Relaxed structures: ScTi3As2

In ScTi3As2, a fraction x of the As atoms was replaced by P. Every composition used one cell of 12 atoms with 4 of these sites, and the atoms and the lattice relaxed.

ScTi3As2 (I4mm), relaxed in r2SCAN (VASP):
{"group": "I4mm", "cell": {"a": 3.742, "c": 14.475}, "sites": [["As", "2a", 0, 0, 0.5454], ["As", "2a", 0, 0, 0.8143], ["Sc", "2a", 0, 0, 0.9998], ["Ti", "2a", 0, 0, 0.3551], ["Ti", "4b", 0, 0.5, 0.1819]]}

ScTi3As2 (I4mm), relaxed in PBEsol (VASP):
{"group": "I4mm", "cell": {"a": 3.698, "c": 14.368}, "sites": [["As", "2a", 0, 0, 0.5455], ["As", "2a", 0, 0, 0.8142], ["Sc", "2a", 0, 0, 0.9997], ["Ti", "2a", 0, 0, 0.3559], ["Ti", "4b", 0, 0.5, 0.1815]]}

Sc2Ti6As3P (Amm2), relaxed in PBEsol (VASP):
{"group": "Amm2", "cell": {"a": 5.197, "b": 5.197, "c": 14.275}, "sites": [["As", "2a", 0, 0, 0.8148], ["As", "2b", 0.5, 0, 0.0449], ["As", "2b", 0.5, 0, 0.3137], ["P", "2a", 0, 0, 0.5472], ["Sc", "2a", 0, 0, 0.0007], ["Sc", "2b", 0.5, 0, 0.5003], ["Ti", "2a", 0, 0, 0.3596], ["Ti", "2b", 0.5, 0, 0.8561], ["Ti", "8f", 0.2483, 0.2483, 0.6798]]}

ScTi3AsP (Amm2), relaxed in PBEsol (VASP):
{"group": "Amm2", "cell": {"a": 5.17, "b": 5.166, "c": 14.164}, "sites": [["As", "2a", 0, 0, 0.1844], ["As", "2b", 0.5, 0, 0.9557], ["P", "2a", 0, 0, 0.4523], ["P", "2b", 0.5, 0, 0.6883], ["Sc", "2a", 0, 0, 0.9986], ["Sc", "2b", 0.5, 0, 0.503], ["Ti", "2a", 0, 0, 0.642], ["Ti", "2b", 0.5, 0, 0.1454], ["Ti", "8f", 0.2502, 0.25, 0.8184]]}

Sc2Ti6AsP3 (Amm2), relaxed in PBEsol (VASP):
{"group": "Amm2", "cell": {"a": 5.136, "b": 5.136, "c": 14.056}, "sites": [["As", "2b", 0.5, 0, 0.0451], ["P", "2a", 0, 0, 0.547], ["P", "2a", 0, 0, 0.8134], ["P", "2b", 0.5, 0, 0.3124], ["Sc", "2a", 0, 0, 0.9979], ["Sc", "2b", 0.5, 0, 0.4975], ["Ti", "2a", 0, 0, 0.3564], ["Ti", "2b", 0.5, 0, 0.8535], ["Ti", "8f", 0.2483, 0.2484, 0.6833]]}

ScTi3P2 (I4mm), relaxed in PBEsol (VASP):
{"group": "I4mm", "cell": {"a": 3.606, "c": 13.962}, "sites": [["P", "2a", 0, 0, 0.5464], ["P", "2a", 0, 0, 0.8131], ["Sc", "2a", 0, 0, 0.9987], ["Ti", "2a", 0, 0, 0.3567], ["Ti", "4b", 0, 0.5, 0.1816]]}
